Relaxed structures: P-6m2 MoC(10-10) on P63/mcm Ti5Si3(10-10)

9 cells of MoC(10-10) on 2 of Ti5Si3(10-10), with [1-219] along [1-213]; the film is strained by +3.9% and −0.9% in the plane and −0.8% along its normal. The learned potential PET-MAD placed the film on the substrate, for up to three pairs of terminations. DFT then relaxed up to 6 Å on each side of the interface, with the rest of the substrate held and the rest of the film rigid, and the same atoms of each slab alone.

The strained slab of P-6m2 MoC(10-10) alone (45 C and 45 Mo atoms), relaxed in r2SCAN+rVV10:
90
Lattice="5.1035 7.44 0 -5.1035 7.44 0 0 0 24" pbc="T T F"
C 1.417 2.89 6.769
C -0.284 5.37 6.769
C 1.984 7.023 6.769
C -1.985 7.85 6.769
C 4.252 8.676 6.769
C 0.283 9.503 6.769
C 2.551 11.156 6.769
C -1.418 11.983 6.769
C 0.85 13.636 6.769
Mo -0.568 3.303 7.313
Mo 1.7 4.956 7.313
Mo -2.269 5.783 7.313
Mo 3.968 6.61 7.313
Mo -0.001 7.436 7.313
Mo -3.971 8.263 7.313
Mo 2.267 9.09 7.313
Mo -1.702 9.916 7.313
Mo 0.566 11.57 7.313
C 0.567 4.13 9.022
C 2.835 5.783 9.022
C -1.135 6.61 9.022
C 1.134 8.263 9.022
C -2.836 9.09 9.022
C 3.402 9.916 9.022
C -0.567 10.743 9.022
C 1.701 12.396 9.022
C -0.001 14.876 9.022
Mo 0.283 2.063 9.816
Mo -1.418 4.543 9.816
Mo 0.851 6.197 9.816
Mo -3.119 7.023 9.816
Mo 3.119 7.85 9.816
Mo -0.851 8.677 9.816
Mo 1.418 10.33 9.816
Mo -2.552 11.157 9.816
Mo -0.284 12.81 9.816
C 1.418 2.889 11.486
C -0.283 5.369 11.486
C 1.985 7.022 11.486
C -1.985 7.849 11.486
C 4.253 8.675 11.486
C 0.284 9.502 11.486
C 2.552 11.155 11.486
C -1.417 11.982 11.486
C 0.851 13.635 11.486
Mo -0.567 3.305 12.311
Mo 1.701 4.958 12.311
Mo -2.269 5.785 12.311
Mo 3.969 6.612 12.311
Mo 0 7.438 12.311
Mo -3.97 8.265 12.311
Mo 2.268 9.092 12.311
Mo -1.701 9.918 12.311
Mo 0.567 11.572 12.311
C 0.565 4.129 13.98
C 2.834 5.782 13.98
C -1.136 6.609 13.98
C 1.133 8.262 13.98
C -2.837 9.089 13.98
C 3.401 9.915 13.98
C -0.569 10.742 13.98
C 1.7 12.396 13.98
C -0.002 14.876 13.98
Mo 0.285 2.065 14.815
Mo -1.416 4.545 14.815
Mo 0.852 6.198 14.815
Mo -3.117 7.025 14.815
Mo 3.12 7.851 14.815
Mo -0.849 8.678 14.815
Mo 1.419 10.331 14.815
Mo -2.55 11.158 14.815
Mo -0.282 12.811 14.815
C 1.419 2.887 16.541
C -0.282 5.367 16.541
C 1.986 7.021 16.541
C -1.983 7.847 16.541
C 4.254 8.674 16.541
C 0.285 9.501 16.541
C 2.553 11.154 16.541
C -1.416 11.981 16.541
C 0.852 13.634 16.541
Mo -0.563 3.302 17.205
Mo 1.705 4.956 17.205
Mo -2.264 5.782 17.205
Mo 3.974 6.609 17.205
Mo 0.004 7.436 17.205
Mo -3.965 8.262 17.205
Mo 2.272 9.089 17.205
Mo -1.697 9.916 17.205
Mo 0.571 11.569 17.205

The interface (45 C, 45 Mo, 24 Si and 40 Ti atoms), relaxed in r2SCAN+rVV10:
154
Lattice="5.1035 7.44 0 -5.1035 7.44 0 0 0 38.4" pbc="T T F"
Si 1.276 2.251 7.485
Si -1.277 5.204 7.484
Si 1.276 9.691 7.485
Si -1.277 12.644 7.484
Ti 0.001 0.006 7.854
Ti -2.553 7.449 7.856
Ti 0 7.446 7.854
Ti 2.55 7.449 7.856
Ti -1.27 2.777 8.343
Ti 1.278 4.681 8.327
Ti -1.27 10.217 8.343
Ti 1.278 12.121 8.327
Ti 1.277 1.898 10.023
Ti -1.278 5.544 10.023
Si -3.829 6.625 9.986
Si 1.274 6.625 9.986
Si -1.274 8.258 9.988
Si 3.83 8.258 9.988
Ti 1.277 9.338 10.023
Ti -1.278 12.984 10.023
Ti -1.277 2.793 11.603
Ti 1.274 4.647 11.6
Ti -1.277 10.233 11.603
Ti 1.274 12.087 11.6
Ti 0.001 0 12.13
Ti -2.552 7.441 12.129
Ti 0.001 7.44 12.13
Ti 2.552 7.441 12.129
Si 1.276 2.261 12.511
Si -1.276 5.179 12.511
Si 1.276 9.701 12.511
Si -1.276 12.619 12.511
Si -3.828 5.981 13.901
Si 1.276 5.981 13.901
Si -1.276 8.899 13.901
Si 3.828 8.899 13.901
Ti -2.552 3.72 14.309
Ti 0.004 3.718 14.332
Ti 2.552 3.72 14.305
Ti -0.005 11.162 14.332
Ti -1.279 6.519 14.785
Ti 3.828 6.508 14.797
Ti -3.828 8.373 14.797
Ti 1.279 8.362 14.785
Si -1.297 4.594 16.422
Ti -3.842 5.638 16.413
Ti 1.235 5.666 16.401
Ti -1.236 9.218 16.4
Ti 3.843 9.244 16.413
Si 1.298 10.288 16.423
Si 1.343 2.886 16.461
Si -1.343 11.998 16.461
Ti 3.758 6.434 18.285
Ti -3.757 8.452 18.286
Ti -1.448 6.31 18.375
Ti 1.449 8.576 18.38
Ti -2.551 3.723 18.508
Ti -0.068 3.651 18.517
Ti 0.069 11.235 18.517
Ti 2.552 3.723 18.661
Si 1.261 5.911 18.821
Si -4.011 6.042 18.832
Si 4.013 8.844 18.832
Si -1.261 8.975 18.821
C 0.33 2.097 20.1
C -1.363 4.625 20.1
C -3.028 7.062 20.112
C 3.031 7.825 20.113
C 1.366 10.264 20.101
C -0.327 12.791 20.101
C 2.553 3.724 20.633
C 0.817 6.277 20.558
C -0.813 8.611 20.558
Mo 0.002 0.004 20.966
Mo -1.712 2.524 21.01
Mo 1.714 12.364 21.01
Mo 0.59 4.16 21.123
Mo 2.835 5.787 21.094
Mo -2.832 9.101 21.094
Mo -0.586 10.728 21.124
Mo -1.145 6.611 21.163
Mo 1.149 8.277 21.164
C -0.57 3.306 22.721
C -2.284 5.771 22.738
C 3.985 6.63 22.701
C -3.981 8.258 22.701
C 2.288 9.117 22.739
C 0.573 11.582 22.721
C 1.709 4.979 22.817
C 0.002 7.444 22.843
C -1.706 9.909 22.817
Mo -0.841 1.24 23.527
Mo -2.55 3.724 23.543
Mo -4.258 6.209 23.527
Mo 1.413 2.893 23.568
Mo -0.287 5.377 23.581
Mo 1.998 7.032 23.575
Mo -1.994 7.856 23.575
Mo 0.291 9.511 23.581
Mo -1.409 11.995 23.568
C 0.286 2.07 25.232
C 2.554 3.723 25.232
C -1.416 4.55 25.232
C 0.853 6.203 25.232
C -3.117 7.03 25.232
C 3.121 7.856 25.232
C -0.848 8.683 25.232
C 1.42 10.336 25.232
C -0.282 12.816 25.232
Mo 0.002 0.006 26.058
Mo -1.7 2.486 26.058
Mo 0.569 4.139 26.058
Mo -3.401 4.966 26.058
Mo 2.837 5.793 26.058
Mo -1.133 6.619 26.058
Mo 1.136 8.273 26.058
Mo -2.834 9.099 26.058
Mo -0.566 10.753 26.058
C -0.567 3.31 27.726
C 1.701 4.963 27.726
C -2.268 5.79 27.726
C 3.97 6.617 27.726
C 0 7.443 27.726
C -3.969 8.27 27.726
C 2.268 9.097 27.726
C -1.701 9.923 27.726
C 0.567 11.576 27.726
Mo -0.847 1.246 28.561
Mo 1.421 2.899 28.561
Mo -2.548 3.726 28.561
Mo -0.28 5.379 28.561
Mo -4.249 6.206 28.561
Mo 1.988 7.032 28.561
Mo -1.981 7.859 28.561
Mo 0.287 9.512 28.561
Mo -1.414 11.992 28.561
C 0.287 2.068 30.288
C -1.414 4.548 30.288
C 0.854 6.201 30.288
C -3.115 7.028 30.288
C 3.122 7.855 30.288
C -0.847 8.681 30.288
C 1.421 10.335 30.288
C -2.548 11.161 30.288
C -0.28 12.815 30.288
Mo -1.695 2.483 30.952
Mo 0.573 4.137 30.952
Mo -3.396 4.963 30.952
Mo 2.841 5.79 30.952
Mo -1.128 6.617 30.952
Mo -5.097 7.443 30.952
Mo 1.14 8.27 30.952
Mo -2.829 9.097 30.952
Mo -0.561 10.75 30.952

The interface (45 C, 45 Mo, 24 Si and 40 Ti atoms), relaxed in r2SCAN+rVV10:
154
Lattice="5.1035 7.44 0 -5.1035 7.44 0 0 0 38.4" pbc="T T F"
Ti -1.278 6.434 7.506
Ti 3.826 6.434 7.506
Ti -3.827 8.451 7.507
Ti 1.276 8.451 7.507
Ti 0.002 3.72 7.934
Ti 2.549 3.721 7.932
Ti 0.002 11.16 7.934
Ti 2.549 11.162 7.932
Si -3.828 5.988 8.155
Si 1.275 5.988 8.155
Si -1.275 8.893 8.151
Si 3.829 8.893 8.151
Si 1.278 2.285 9.697
Si -1.275 5.155 9.696
Si 1.278 9.725 9.697
Si -1.275 12.595 9.696
Ti 0 0.001 9.995
Ti -2.551 7.44 9.993
Ti 0 7.441 9.995
Ti 2.552 7.44 9.993
Ti -1.276 2.781 10.578
Ti 1.276 4.658 10.578
Ti -1.275 10.221 10.578
Ti 1.276 12.098 10.578
Ti 1.276 1.86 12.165
Ti -1.276 5.58 12.165
Ti 3.828 5.58 12.165
Si -3.828 6.638 12.165
Si 1.276 6.638 12.165
Si -1.276 8.242 12.165
Si 3.828 8.242 12.165
Ti 1.276 9.3 12.165
Ti -1.285 2.806 13.75
Ti 1.274 4.649 13.76
Ti -1.283 10.236 13.758
Ti 1.277 12.082 13.756
Ti -0.002 0.003 14.292
Ti -2.558 7.447 14.294
Ti -0.003 7.443 14.301
Ti 2.552 7.441 14.293
Si 1.26 2.284 14.704
Si -1.28 5.169 14.687
Si 1.272 9.719 14.687
Si -1.27 12.603 14.704
Si -3.851 5.983 16.038
Si 3.842 8.911 16.034
Si 1.279 5.986 16.053
Si -1.284 8.902 16.053
Ti 2.545 11.165 16.515
Ti 2.547 3.723 16.552
Ti -0.027 3.755 16.565
Ti 0.015 11.137 16.564
Ti -1.284 6.503 16.921
Ti 1.282 8.386 16.918
Ti 3.834 6.513 16.953
Ti -3.849 8.382 16.958
Ti -3.877 5.685 18.546
Ti 3.854 9.211 18.542
Si 1.34 2.95 18.629
Ti 1.255 5.963 18.625
Ti -1.265 8.938 18.628
Si -1.353 11.952 18.628
Si -1.303 4.582 18.791
Si 1.274 10.303 18.79
C -0.254 5.386 20.199
C 0.202 9.511 20.198
C 2.52 11.173 20.184
C 1.94 7.022 20.292
C -2.012 7.867 20.26
C 1.405 2.922 20.465
C 4.202 8.713 20.456
C -1.471 11.978 20.464
C 0.837 13.623 20.455
Mo -0.029 7.448 21.006
Mo -0.604 3.304 21.107
Mo 1.669 4.953 21.138
Mo -2.29 5.803 21.07
Mo 3.932 6.636 21.066
Mo -3.999 8.262 21.062
Mo 2.229 9.096 21.07
Mo -1.735 9.948 21.13
Mo 0.54 11.597 21.106
C -1.164 6.628 22.727
C 5.072 7.45 22.736
C 1.099 8.274 22.729
C -2.87 9.087 22.748
C 3.36 9.933 22.745
C 1.679 12.408 22.744
C 0.523 4.145 22.782
C 2.806 5.812 22.755
C -0.589 10.754 22.778
Mo 0.25 2.076 23.561
Mo 2.519 3.729 23.583
Mo -1.452 4.559 23.558
Mo 0.813 6.219 23.559
Mo -3.147 7.034 23.552
Mo 3.083 7.866 23.553
Mo -0.879 8.682 23.558
Mo 1.387 10.341 23.557
Mo -0.314 12.824 23.56
C 1.385 2.903 25.23
C -0.316 5.383 25.23
C 1.952 7.036 25.23
C -2.017 7.863 25.23
C 4.22 8.689 25.23
C 0.251 9.516 25.23
C 2.519 11.169 25.23
C -1.45 11.996 25.23
C 0.818 13.649 25.23
Mo -0.6 3.319 26.056
Mo 1.668 4.973 26.056
Mo -2.301 5.799 26.056
Mo 3.936 6.626 26.056
Mo -0.033 7.453 26.056
Mo -4.003 8.279 26.056
Mo 2.235 9.106 26.056
Mo -1.734 9.933 26.056
Mo 0.534 11.586 26.056
C 0.533 4.143 27.725
C 2.801 5.796 27.725
C -1.169 6.623 27.725
C 5.069 7.45 27.725
C 1.1 8.276 27.725
C -2.87 9.103 27.725
C 3.368 9.93 27.725
C -0.602 10.756 27.725
C 1.667 12.41 27.725
Mo 0.252 2.079 28.559
Mo 2.52 3.732 28.559
Mo -1.449 4.559 28.559
Mo 0.819 6.212 28.559
Mo -3.15 7.039 28.559
Mo 3.088 7.865 28.559
Mo -0.882 8.692 28.559
Mo 1.386 10.345 28.559
Mo -0.315 12.825 28.559
C 1.386 2.901 30.286
C -0.315 5.381 30.286
C 1.953 7.035 30.286
C -2.016 7.861 30.286
C 4.221 8.688 30.286
C 0.252 9.515 30.286
C 2.52 11.168 30.286
C -1.449 11.995 30.286
C 0.819 13.648 30.286
Mo -0.596 3.316 30.95
Mo 1.672 4.97 30.95
Mo -2.297 5.796 30.95
Mo 3.941 6.623 30.95
Mo -0.029 7.45 30.95
Mo -3.998 8.276 30.95
Mo 2.24 9.103 30.95
Mo -1.73 9.93 30.95
Mo 0.538 11.583 30.95
